Relaxed structures from a DFT study of the aqueous equilibrium [Pt(H2O)4]²⁺ + C2H4NO2⁻ ⇌ [Pt(C2H4NO2)(H2O)2]⁺ + 2 H2O; ligand, in any protonation state: glycinate

They can include metastable forms and fragments. Learned potentials proposed many of the starting structures.

A dissolved species (2 C, 8 H, 1 N, 4 O and 1 Pt atoms, charge +1, singlet), relaxed in B3LYP-D4 in a continuum of water:
16
pbc="F F F"
Pt 0.151 -0.438 0.656
N 0.115 1.204 -0.523
C -0.44 0.841 -1.857
C -1.285 -0.42 -1.775
O -1.123 -1.152 -0.701
O -2.042 -0.747 -2.683
H 1.044 1.625 -0.624
H -0.478 1.913 -0.075
H -1.027 1.67 -2.274
H 0.396 0.628 -2.54
O 0.128 -2.206 1.776
O 1.473 0.294 2.081
H 0.182 -2.052 2.736
H -0.68 -2.733 1.636
H 1.211 1.162 2.437
H 2.375 0.411 1.731

A dissolved species (2 C, 8 H, 1 N, 4 O and 1 Pt atoms, charge +1, singlet), relaxed in B3LYP-D4 in a continuum of water:
16
pbc="F F F"
Pt 0.184 0.708 -0.041
N 0.206 -1.108 0.843
C -0.466 -2.097 -0.045
C -1.408 -1.407 -1.019
O -1.236 -0.118 -1.172
O -2.252 -2.034 -1.652
H 1.16 -1.414 1.063
H -0.291 -1.042 1.739
H 0.3 -2.61 -0.645
H -1.007 -2.849 0.545
O 1.676 1.491 1.174
O 0.099 2.539 -1.052
H 1.343 2.16 1.8
H -0.094 3.292 -0.463
H 2.38 1.931 0.664
H -0.595 2.557 -1.736

A dissolved species (2 C, 8 H, 1 N, 4 O and 1 Pt atoms, charge +1, singlet), relaxed in B3LYP-D4 in a continuum of water:
16
pbc="F F F"
Pt 0.621 -0.265 -0.212
N -0.693 1.157 0.364
C -1.976 0.519 0.772
C -1.773 -0.947 1.121
O -2.632 -1.59 1.715
O -0.652 -1.488 0.715
H -0.287 1.674 1.153
H -0.855 1.845 -0.38
H -2.675 0.555 -0.077
H -2.426 1.055 1.617
O 1.895 1.078 -1.157
O 1.891 -1.851 -0.713
H 2.123 0.805 -2.064
H 2.825 -1.67 -0.5
H 2.743 1.183 -0.689
H 1.873 -2.059 -1.665

A dissolved species (2 C, 8 H, 1 N, 4 O and 1 Pt atoms, charge +1, singlet), relaxed in B3LYP-D4 in a continuum of water:
16
pbc="F F F"
Pt 0.484 -0.031 -0.513
N -0.845 0.831 0.739
C -1.547 -0.221 1.525
C -1.461 -1.573 0.833
O -2.174 -2.513 1.169
O -0.556 -1.684 -0.106
H -1.52 1.365 0.178
H -0.393 1.506 1.366
H -1.048 -0.325 2.5
H -2.595 0.055 1.698
O 1.769 -1.073 -1.798
O 1.511 1.738 -0.881
H 1.778 -0.706 -2.701
H 2.696 -1.061 -1.499
H 2.466 1.662 -0.703
H 1.435 2.03 -1.808

A dissolved species (2 C, 8 H, 1 N, 4 O and 1 Pt atoms, charge +1, singlet), relaxed in B3LYP-D4 in a continuum of water:
16
pbc="F F F"
Pt -0.251 0.703 0.279
N 0.814 -0.604 -0.834
C 0.346 -1.991 -0.555
C -0.355 -2.072 0.792
O -0.582 -3.149 1.335
O -0.736 -0.933 1.313
H 1.806 -0.51 -0.587
H 0.744 -0.398 -1.836
H -0.392 -2.274 -1.319
H 1.182 -2.701 -0.597
O -1.424 1.936 1.5
O 0.255 2.414 -0.782
H -0.083 2.405 -1.696
H -1.313 1.747 2.449
H 1.218 2.541 -0.856
H -1.228 2.885 1.393

A dissolved species (2 C, 8 H, 1 N, 4 O and 1 Pt atoms, charge +1, singlet), relaxed in B3LYP-D4 in a continuum of water:
16
pbc="F F F"
Pt 0.582 0.466 0.082
N -0.223 -1.312 -0.442
C -1.657 -1.347 -0.04
C -2.211 0.057 0.142
O -3.418 0.267 0.217
O -1.327 1.016 0.255
H 0.285 -2.098 -0.022
H -0.137 -1.421 -1.459
H -1.738 -1.855 0.932
H -2.254 -1.903 -0.774
O 2.547 -0.183 -0.107
O 1.331 2.339 0.643
H 3.166 0.325 0.449
H 0.744 2.805 1.266
H 2.876 -0.092 -1.02
H 1.432 2.936 -0.12

A dissolved species with 12 outer waters (2 C, 32 H, 1 N, 16 O and 1 Pt atoms, charge +1, singlet), relaxed in B3LYP-D4 in a continuum of water:
52
pbc="F F F"
Pt 0.524 0.023 -1.425
N 0.789 -1.932 -0.957
C -0.089 -2.786 -1.802
C -1.185 -1.973 -2.468
O -1.048 -0.677 -2.435
O -2.141 -2.5 -3.039
H 1.765 -2.23 -1.042
H 0.528 -2.008 0.045
H 0.51 -3.24 -2.605
H -0.535 -3.596 -1.209
O 2.091 0.692 -0.261
O 0.07 2.005 -1.907
H 1.634 0.948 0.607
H -0.428 2.359 -1.116
H 2.474 1.53 -0.653
H -0.581 2.027 -2.676
O 0.607 1.134 1.809
H 0.971 1.468 2.667
H -0.098 1.737 1.491
O -1.332 2.499 0.314
H -2.034 1.861 0.035
H -1.784 3.337 0.494
O 1.847 1.643 4.165
H 2.506 2.352 4.128
H 2.364 0.803 4.088
O 3.677 -1.332 1.04
H 3.465 -1.131 1.977
H 3.196 -0.653 0.529
O -2.746 -1.679 0.947
H -2.905 -0.883 0.387
H -3.413 -1.631 1.648
O -1.624 2.007 -3.93
H -2.239 1.239 -4.018
H -2.186 2.795 -3.979
O 2.729 2.903 -1.583
H 1.795 2.909 -1.877
H 2.84 3.715 -1.065
O 0.961 -2.504 4.045
H 0.461 -2.2 3.242
H 0.393 -2.283 4.799
O -0.132 -1.559 1.768
H 0.092 -0.6 1.794
H -1.094 -1.596 1.542
O -2.973 0.537 -0.714
H -3.847 0.756 -1.072
H -2.452 0.207 -1.475
O 3.048 -0.796 3.755
H 3.777 -1.047 4.343
H 2.319 -1.446 3.942
O -3.325 -0.172 -4.354
H -3.005 -0.978 -3.895
H -4.236 -0.054 -4.045
